Relaxed structures from a DFT study of the fcc Rh(111) / C40 VSi2(0001) junction

They can include metastable forms and reference structures, such as a clean host or a free molecule. Learned potentials proposed many of the starting structures, and made any amorphous part.

The stack (15 Rh, 10 Si and 5 V atoms), relaxed in r2SCAN under constraints:
30
Lattice="4.5923 0 0 -2.2961 3.977 0 0 0 33" pbc="T T F"
Rh 3.062 0 6.5
Rh 0.765 1.326 6.5
Rh -1.531 2.651 6.5
Rh 1.531 0 8.711
Rh -0.765 1.326 8.711
Rh 1.531 2.651 8.711
Rh 2.298 1.324 10.897
Rh 0.001 2.649 10.889
Rh 2.297 3.974 10.897
Rh 3.062 0.001 13.101
Rh 0.764 1.33 13.093
Rh 3.061 2.651 13.104
Rh 1.531 0 15.351
Rh -0.734 1.313 15.389
Rh 1.524 2.616 15.406
Si 3.092 2.552 17.313
Si 0.778 3.874 17.313
V 0.808 1.19 17.516
Si 4.215 0.503 19.512
Si 2.029 1.819 19.511
V -0.317 3.145 19.476
Si 1.986 0.514 21.603
Si -0.346 1.814 21.603
V 1.969 3.154 21.607
V 0.82 1.165 23.705
Si 3.116 2.456 23.705
Si 0.82 3.851 23.705
Si 4.234 0.519 25.804
Si 1.997 1.811 25.804
V -0.329 3.153 25.804

The stack (15 Rh, 10 Si and 5 V atoms), relaxed in r2SCAN under constraints:
30
Lattice="4.5923 0 0 -2.2961 3.977 0 0 0 33" pbc="T T F"
Rh 3.062 0 6.5
Rh 0.765 1.326 6.5
Rh -1.531 2.651 6.5
Rh 1.531 0 8.711
Rh -0.765 1.326 8.711
Rh 1.531 2.651 8.711
Rh 2.296 1.324 10.896
Rh 0.001 2.642 10.888
Rh 2.292 3.97 10.888
Rh 3.055 0.026 13.091
Rh 0.791 1.331 13.1
Rh 3.061 2.644 13.124
Rh 0.036 0.085 15.322
Rh 0.055 2.732 15.32
Rh 2.339 1.409 15.62
Si 3.562 0.7 17.45
Si 1.138 2.145 17.45
V -1.092 3.411 17.484
Si 2.385 0.091 19.565
V 0.054 1.427 19.567
Si 2.316 2.761 19.564
Si 0.028 0.083 21.669
V 2.351 1.425 21.671
Si 0.08 2.767 21.669
Si 3.498 0.728 23.769
Si 1.202 2.123 23.769
V -1.094 3.414 23.769
Si 2.38 0.083 25.868
V 0.054 1.426 25.868
Si 2.32 2.769 25.868

The stack (15 Rh, 10 Si and 5 V atoms), relaxed in r2SCAN under constraints:
30
Lattice="4.5923 0 0 -2.2961 3.977 0 0 0 33" pbc="T T F"
Rh 3.062 0 6.5
Rh 0.765 1.326 6.5
Rh -1.531 2.651 6.5
Rh 1.531 0 8.711
Rh -0.765 1.326 8.711
Rh 1.531 2.651 8.711
Rh 0.001 0.002 10.9
Rh 2.297 1.327 10.881
Rh 0.001 2.654 10.902
Rh 3.058 0.01 13.1
Rh 0.773 1.327 13.098
Rh 3.058 2.649 13.101
Rh 3.806 1.288 15.389
Rh 1.547 2.6 15.355
Rh -0.737 3.968 15.418
Si -0.006 0.079 17.332
Si 0.011 2.73 17.334
V 2.279 1.444 17.516
Si 1.06 0.811 19.521
Si -1.129 2.125 19.522
V 1.108 3.461 19.493
Si 3.436 0.815 21.615
Si 1.102 2.114 21.615
V -1.175 3.452 21.619
Si -0.027 0.172 23.716
V 2.269 1.464 23.716
Si -0.027 2.755 23.716
Si 1.091 0.818 25.815
Si -1.145 2.109 25.815
V 1.121 3.452 25.815

The stack (15 Rh, 10 Si and 5 V atoms), relaxed in r2SCAN under constraints:
30
Lattice="4.5923 0 0 -2.2961 3.977 0 0 0 33" pbc="T T F"
Rh 3.062 0 6.5
Rh 0.765 1.326 6.5
Rh -1.531 2.651 6.5
Rh 1.531 0 8.711
Rh -0.765 1.326 8.711
Rh 1.531 2.651 8.711
Rh 0.002 0.002 10.897
Rh 2.301 1.33 10.885
Rh 0.004 2.653 10.905
Rh 3.053 0.004 13.102
Rh 0.779 1.317 13.092
Rh -1.522 2.664 13.118
Rh 3.812 1.267 15.309
Rh 1.501 2.593 15.309
Rh -0.786 3.917 15.603
Si 0.294 0.657 17.439
Si 0.419 3.19 17.44
V 2.65 1.921 17.484
Si 1.467 1.266 19.558
Si -0.758 2.575 19.558
V 1.503 3.909 19.558
Si 3.825 1.274 21.662
Si 1.477 2.567 21.662
V -0.793 3.91 21.664
Si 0.355 0.629 23.762
V 2.651 1.92 23.762
Si 0.355 3.211 23.762
Si 1.473 1.274 25.861
Si -0.764 2.566 25.861
V 1.503 3.909 25.861

The stack (15 Rh, 10 Si and 5 V atoms, net moment 3.1 μB), relaxed in r2SCAN under constraints:
30
Lattice="4.5923 0 0 -2.2961 3.977 0 0 0 33" pbc="T T F"
Rh 3.062 0 6.5
Rh 0.765 1.326 6.5
Rh -1.531 2.651 6.5
Rh 1.531 0 8.711
Rh -0.765 1.326 8.711
Rh 1.531 2.651 8.711
Rh 0.002 0.002 10.9
Rh 2.301 1.33 10.888
Rh 0.004 2.653 10.908
Rh 3.053 0.005 13.105
Rh 0.779 1.318 13.094
Rh -1.522 2.664 13.12
Rh 3.811 1.267 15.312
Rh 1.501 2.593 15.313
Rh -0.785 3.918 15.608
Si 0.288 0.65 17.444
Si 0.414 3.182 17.446
V 2.645 1.916 17.488
Si 1.463 1.26 19.56
Si -0.762 2.569 19.561
V 1.498 3.903 19.563
Si 3.82 1.27 21.665
Si 1.472 2.559 21.665
V -0.798 3.904 21.671
Si 0.35 0.623 23.77
V 2.646 1.915 23.77
Si 0.35 3.206 23.77
Si 1.468 1.269 25.869
Si -0.768 2.56 25.869
V 1.498 3.903 25.869

One of the parted halves (15 Rh atoms), relaxed in r2SCAN with the first 6 atoms held:
15
Lattice="4.5923 0 0 -2.2961 3.977 0 0 0 33" pbc="T T F"
Rh 3.062 0 6.5
Rh 0.765 1.326 6.5
Rh -1.531 2.651 6.5
Rh 1.531 0 8.711
Rh -0.765 1.326 8.711
Rh 1.531 2.651 8.711
Rh 0.002 0 10.912
Rh 2.299 1.326 10.911
Rh 0.002 2.652 10.912
Rh 3.066 0 13.117
Rh 0.77 1.326 13.117
Rh -1.526 2.651 13.117
Rh -0.762 1.325 15.29
Rh 1.535 2.651 15.29
Rh -0.761 3.976 15.29

One of the parted halves (10 Si and 5 V atoms), relaxed in r2SCAN with the first 6 atoms held:
15
Lattice="4.5923 0 0 -2.2961 3.977 0 0 0 33" pbc="T T F"
Si 0.35 0.623 23.77
V 2.646 1.915 23.77
Si 0.35 3.206 23.77
Si 1.468 1.269 25.869
Si -0.768 2.56 25.869
V 1.498 3.903 25.869
Si 0.326 0.536 17.414
Si 0.378 3.283 17.414
V 2.649 1.907 17.555
Si 1.457 1.27 19.556
Si -0.761 2.562 19.556
V 1.495 3.906 19.595
Si 3.819 1.275 21.672
Si 1.475 2.557 21.673
V -0.797 3.904 21.671

One of the parted halves (10 Si and 5 V atoms, net moment 3.7 μB), relaxed in r2SCAN with the first 6 atoms held:
15
Lattice="4.5923 0 0 -2.2961 3.977 0 0 0 33" pbc="T T F"
Si 0.35 0.623 23.77
V 2.646 1.915 23.77
Si 0.35 3.206 23.77
Si 1.468 1.269 25.869
Si -0.768 2.56 25.869
V 1.498 3.903 25.869
Si 0.329 0.562 17.425
Si 0.382 3.273 17.425
V 2.653 1.918 17.506
Si 1.468 1.267 19.558
Si -0.759 2.567 19.558
V 1.503 3.906 19.583
Si 3.823 1.275 21.668
Si 1.473 2.559 21.669
V -0.796 3.905 21.671
